Relaxed structures: RbAuSeS2

In RbAuSeS2, every S atom was replaced by O or Te. Each began in the structure of RbAuSeS2, and the atoms and the lattice relaxed within its symmetry.

RbAuSeS2 (C2/c), relaxed in LDA (GPAW):
{"group": "C2/c", "cell": {"a": 6.256, "b": 11.9, "c": 7.031, "beta": 108.15}, "sites": [["Au", "4e", 0, 0.4282, 0.25], ["Rb", "4e", 0, 0.1446, 0.25], ["S", "8f", 0.2349, 0.4125, 0.0566], ["Se", "4e", 0, 0.206, 0.75]]}

RbAuSeO2 (C2/c), unstable to distortion according to a learned potential, relaxed in PBEsol (our DFT code) (doubtful: two programs disagree under PBEsol):
{"group": "C2/c", "cell": {"a": 5.764, "b": 12.275, "c": 6.376, "beta": 99.85}, "sites": [["Au", "4e", 0, 0.3899, 0.75], ["O", "8f", 0.2129, 0.1142, 0.3871], ["Rb", "4e", 0, 0.1001, 0.75], ["Se", "4e", 0, 0.2095, 0.25]]}

RbAuSeTe2 (C2/c), relaxed in LDA (GPAW):
{"group": "C2/c", "cell": {"a": 6.63, "b": 12.109, "c": 8.019, "beta": 105.17}, "sites": [["Au", "4e", 0, 0.452, 0.25], ["Rb", "4e", 0, 0.1778, 0.25], ["Se", "4e", 0, 0.2133, 0.75], ["Te", "8f", 0.2414, 0.4256, 0.046]]}
